Relaxed structures from a DFT study of SiN adsorbed on Mo(321)

They can include metastable forms and reference structures, such as a clean host or a free molecule. Learned potentials proposed many of the starting structures, and made any amorphous part.

A slab (Mo66NSi), relaxed in rev-vdW-DF2 with the first 30 atoms held:
68
Lattice="9.9571 0 0 -1.9914 11.1768 0 0 0 22.5" pbc="T T F"
Mo 0 0 6
Mo 7.966 1.863 6
Mo 5.974 3.726 6
Mo 3.983 5.588 6
Mo 1.991 7.451 6
Mo 0 9.314 6
Mo 2.987 0.532 6.841
Mo 0.996 2.395 6.841
Mo 8.961 4.258 6.841
Mo 6.97 6.121 6.841
Mo 4.978 7.983 6.841
Mo 2.987 9.846 6.841
Mo 5.974 1.065 7.683
Mo 3.983 2.927 7.683
Mo 1.991 4.79 7.683
Mo 0 6.653 7.683
Mo 7.966 8.516 7.683
Mo 5.974 10.379 7.683
Mo 8.961 1.597 8.525
Mo 6.97 3.46 8.525
Mo 4.978 5.322 8.525
Mo 2.987 7.185 8.525
Mo 0.996 9.048 8.525
Mo -0.996 10.911 8.525
Mo 3.983 0.266 9.366
Mo 1.991 2.129 9.366
Mo 0 3.992 9.366
Mo 7.966 5.854 9.366
Mo 5.974 7.717 9.366
Mo 3.983 9.58 9.366
Mo 6.981 0.798 10.235
Mo 5.004 2.651 10.214
Mo 3.014 4.518 10.222
Mo 1.017 6.385 10.208
Mo -0.973 8.245 10.213
Mo 6.989 10.106 10.213
Mo 0.036 1.312 11.059
Mo 8.003 3.161 11.061
Mo 6.016 5.019 11.08
Mo 4.025 6.892 11.067
Mo 2.033 8.757 11.069
Mo 0.039 10.622 11.066
Mo 3.003 1.863 11.892
Mo 1.042 3.727 11.893
Mo -0.964 5.574 11.905
Mo 7.008 7.427 11.903
Mo 5.014 9.274 11.903
Mo 3.006 11.157 11.916
Mo 8.038 0.476 12.775
Mo 5.983 2.394 12.806
Mo 3.994 4.239 12.772
Mo 2.01 6.133 12.767
Mo 0.023 7.976 12.761
Mo 7.998 9.824 12.774
Mo 0.974 1.072 13.472
Mo 8.972 2.958 13.508
Mo 6.96 4.833 13.498
Mo 4.952 6.673 13.49
Mo 2.964 8.495 13.494
Mo 0.988 10.398 13.484
Mo 1.94 3.455 14.241
Mo -0.017 5.347 14.226
Mo 7.95 7.171 14.227
Mo 5.941 9.002 14.244
Mo 4.019 10.881 14.225
Mo 3.779 1.636 14.302
N 5.665 1.653 14.941
Si 7.386 1.924 15.037

A slab (Mo66NSi), relaxed in rev-vdW-DF2 with the first 30 atoms held:
68
Lattice="9.9571 0 0 -1.9914 11.1768 0 0 0 22.5" pbc="T T F"
Mo 0 0 6
Mo 7.966 1.863 6
Mo 5.974 3.726 6
Mo 3.983 5.588 6
Mo 1.991 7.451 6
Mo 0 9.314 6
Mo 2.987 0.532 6.841
Mo 0.996 2.395 6.841
Mo 8.961 4.258 6.841
Mo 6.97 6.121 6.841
Mo 4.978 7.983 6.841
Mo 2.987 9.846 6.841
Mo 5.974 1.065 7.683
Mo 3.983 2.927 7.683
Mo 1.991 4.79 7.683
Mo 0 6.653 7.683
Mo 7.966 8.516 7.683
Mo 5.974 10.379 7.683
Mo 8.961 1.597 8.525
Mo 6.97 3.46 8.525
Mo 4.978 5.322 8.525
Mo 2.987 7.185 8.525
Mo 0.996 9.048 8.525
Mo -0.996 10.911 8.525
Mo 3.983 0.266 9.366
Mo 1.991 2.129 9.366
Mo 0 3.992 9.366
Mo 7.966 5.854 9.366
Mo 5.974 7.717 9.366
Mo 3.983 9.58 9.366
Mo 6.991 0.796 10.229
Mo 4.994 2.658 10.223
Mo 3.006 4.512 10.221
Mo 1.018 6.375 10.225
Mo -0.962 8.221 10.189
Mo 6.964 10.119 10.167
Mo 0.038 1.305 11.08
Mo 7.998 3.172 11.077
Mo 6.003 5.028 11.073
Mo 4.021 6.893 11.081
Mo 2.035 8.759 11.078
Mo 0.058 10.637 11.052
Mo 3.026 1.847 11.915
Mo 1.035 3.684 11.926
Mo -0.961 5.569 11.91
Mo 6.979 7.41 11.905
Mo 5.014 9.316 11.912
Mo 3.045 11.171 11.909
Mo 8.003 9.775 12.517
Mo 7.998 0.552 12.848
Mo 6 2.394 12.789
Mo 4 4.266 12.79
Mo 2.007 6.101 12.783
Mo 0.043 7.96 12.791
Mo 8.911 3.046 13.498
Mo 6.92 4.799 13.503
Mo 4.952 6.673 13.504
Mo 3.004 8.518 13.503
Mo 0.961 10.383 13.526
Mo 0.894 1.027 13.6
Mo 3.918 1.583 14.228
Mo 1.942 3.404 14.237
Mo 7.956 7.204 14.241
Mo 3.877 10.895 14.248
Mo -0.033 5.324 14.253
Mo 6.06 9.218 14.255
N 7.417 10.83 14.301
Si -1.12 9.619 14.932

A slab (Mo66NSi), relaxed in rev-vdW-DF2 with the first 30 atoms held:
68
Lattice="9.9571 0 0 -1.9914 11.1768 0 0 0 22.5" pbc="T T F"
Mo 0 0 6
Mo 7.966 1.863 6
Mo 5.974 3.726 6
Mo 3.983 5.588 6
Mo 1.991 7.451 6
Mo 0 9.314 6
Mo 2.987 0.532 6.841
Mo 0.996 2.395 6.841
Mo 8.961 4.258 6.841
Mo 6.97 6.121 6.841
Mo 4.978 7.983 6.841
Mo 2.987 9.846 6.841
Mo 5.974 1.065 7.683
Mo 3.983 2.927 7.683
Mo 1.991 4.79 7.683
Mo 0 6.653 7.683
Mo 7.966 8.516 7.683
Mo 5.974 10.379 7.683
Mo 8.961 1.597 8.525
Mo 6.97 3.46 8.525
Mo 4.978 5.322 8.525
Mo 2.987 7.185 8.525
Mo 0.996 9.048 8.525
Mo -0.996 10.911 8.525
Mo 3.983 0.266 9.366
Mo 1.991 2.129 9.366
Mo 0 3.992 9.366
Mo 7.966 5.854 9.366
Mo 5.974 7.717 9.366
Mo 3.983 9.58 9.366
Mo 6.987 0.799 10.216
Mo 5.003 2.658 10.223
Mo 3.011 4.521 10.229
Mo 1.02 6.368 10.211
Mo -0.99 8.247 10.178
Mo 6.987 10.114 10.213
Mo 0.041 1.306 11.066
Mo 8.004 3.173 11.076
Mo 6.02 5.035 11.08
Mo 4.014 6.898 11.079
Mo 2.039 8.751 11.051
Mo 0.039 10.626 11.06
Mo 3.026 1.831 11.917
Mo 1.037 3.693 11.909
Mo -0.977 5.56 11.916
Mo 6.962 7.451 11.864
Mo 5.014 9.31 11.903
Mo 3.021 11.154 11.919
Mo -0.041 7.994 12.598
Mo 7.977 0.531 12.775
Mo 5.995 2.388 12.771
Mo 4.013 4.241 12.788
Mo 2.02 6.095 12.84
Mo 7.952 9.816 12.754
Mo 0.966 1.066 13.483
Mo 8.937 2.917 13.489
Mo 6.995 4.847 13.49
Mo 5.013 6.684 13.486
Mo 2.962 8.519 13.541
Mo 0.943 10.358 13.529
Mo 3.96 1.563 14.225
Mo 5.983 9.023 14.235
Mo 3.945 10.906 14.228
Mo 1.957 3.409 14.252
Mo 0.046 5.277 14.307
Mo 8.059 7.241 14.34
Si 0.996 7.766 14.912
N -0.356 6.815 15.58

A slab (Mo66NSi), relaxed in rev-vdW-DF2 with the first 30 atoms held:
68
Lattice="9.9571 0 0 -1.9914 11.1768 0 0 0 22.5" pbc="T T F"
Mo 0 0 6
Mo 7.966 1.863 6
Mo 5.974 3.726 6
Mo 3.983 5.588 6
Mo 1.991 7.451 6
Mo 0 9.314 6
Mo 2.987 0.532 6.841
Mo 0.996 2.395 6.841
Mo 8.961 4.258 6.841
Mo 6.97 6.121 6.841
Mo 4.978 7.983 6.841
Mo 2.987 9.846 6.841
Mo 5.974 1.065 7.683
Mo 3.983 2.927 7.683
Mo 1.991 4.79 7.683
Mo 0 6.653 7.683
Mo 7.966 8.516 7.683
Mo 5.974 10.379 7.683
Mo 8.961 1.597 8.525
Mo 6.97 3.46 8.525
Mo 4.978 5.322 8.525
Mo 2.987 7.185 8.525
Mo 0.996 9.048 8.525
Mo -0.996 10.911 8.525
Mo 3.983 0.266 9.366
Mo 1.991 2.129 9.366
Mo 0 3.992 9.366
Mo 7.966 5.854 9.366
Mo 5.974 7.717 9.366
Mo 3.983 9.58 9.366
Mo 6.988 0.79 10.206
Mo 4.986 2.661 10.206
Mo 3.008 4.517 10.216
Mo 1.022 6.382 10.224
Mo -0.967 8.24 10.219
Mo 6.991 10.106 10.208
Mo 8.003 3.169 11.05
Mo 0.038 1.302 11.068
Mo 6.014 5.037 11.076
Mo 4.02 6.883 11.072
Mo 2.037 8.751 11.08
Mo 0.048 10.619 11.069
Mo 3.013 1.844 11.916
Mo 1.002 3.712 11.879
Mo -0.976 5.578 11.916
Mo 7.018 7.453 11.89
Mo 5.018 9.29 11.912
Mo 3.019 11.152 11.919
Mo 6.043 2.363 12.726
Mo 7.985 0.51 12.76
Mo 4.039 4.215 12.781
Mo 1.993 6.092 12.779
Mo 0.022 7.992 12.772
Mo 7.989 9.839 12.767
Mo 0.976 1.041 13.481
Mo 8.899 2.942 13.481
Mo 6.974 4.805 13.473
Mo 4.977 6.691 13.532
Mo 2.956 8.558 13.504
Mo 0.99 10.39 13.499
Mo 4.02 1.691 14.249
Mo 7.952 7.183 14.219
Mo 5.965 9.033 14.229
Mo 3.966 10.915 14.237
Mo 1.74 3.442 14.262
Mo -0.036 5.323 14.278
N 3.687 3.583 14.884
Si 3.411 5.371 15.059

A slab (Mo66NSi), relaxed in rev-vdW-DF2 with the first 30 atoms held:
68
Lattice="9.9571 0 0 -1.9914 11.1768 0 0 0 22.5" pbc="T T F"
Mo 0 0 6
Mo 7.966 1.863 6
Mo 5.974 3.726 6
Mo 3.983 5.588 6
Mo 1.991 7.451 6
Mo 0 9.314 6
Mo 2.987 0.532 6.841
Mo 0.996 2.395 6.841
Mo 8.961 4.258 6.841
Mo 6.97 6.121 6.841
Mo 4.978 7.983 6.841
Mo 2.987 9.846 6.841
Mo 5.974 1.065 7.683
Mo 3.983 2.927 7.683
Mo 1.991 4.79 7.683
Mo 0 6.653 7.683
Mo 7.966 8.516 7.683
Mo 5.974 10.379 7.683
Mo 8.961 1.597 8.525
Mo 6.97 3.46 8.525
Mo 4.978 5.322 8.525
Mo 2.987 7.185 8.525
Mo 0.996 9.048 8.525
Mo -0.996 10.911 8.525
Mo 3.983 0.266 9.366
Mo 1.991 2.129 9.366
Mo 0 3.992 9.366
Mo 7.966 5.854 9.366
Mo 5.974 7.717 9.366
Mo 3.983 9.58 9.366
Mo 6.99 0.782 10.229
Mo 5.003 2.647 10.225
Mo 3.012 4.508 10.213
Mo 0.998 6.383 10.176
Mo -0.984 8.247 10.216
Mo 6.984 10.112 10.23
Mo 6.034 5.015 11.039
Mo 4.021 6.905 11.043
Mo 2.015 8.777 11.04
Mo 0.038 1.31 11.088
Mo 8.016 3.155 11.073
Mo 0.025 10.632 11.078
Mo 3.023 1.844 11.919
Mo 1.039 3.706 11.906
Mo -0.958 5.575 11.895
Mo 7.033 7.465 11.899
Mo 4.991 9.271 11.947
Mo 3.002 11.143 11.918
Mo 1.971 6.139 12.651
Mo 0.011 8.012 12.749
Mo 7.984 0.492 12.799
Mo 6.019 2.382 12.783
Mo 4.035 4.24 12.814
Mo 7.968 9.855 12.808
Mo 5.068 6.559 13.421
Mo 0.959 1.117 13.506
Mo 8.979 2.948 13.503
Mo 7.03 4.782 13.474
Mo 0.955 10.396 13.49
Mo 2.912 8.486 13.585
Mo 3.962 1.575 14.244
Mo 0.053 5.364 14.249
Mo 7.966 7.183 14.202
Mo 3.913 10.957 14.235
Mo 2.03 3.518 14.272
Mo 5.72 8.912 14.336
Si 3.062 5.99 14.947
N 4.106 7.561 14.988
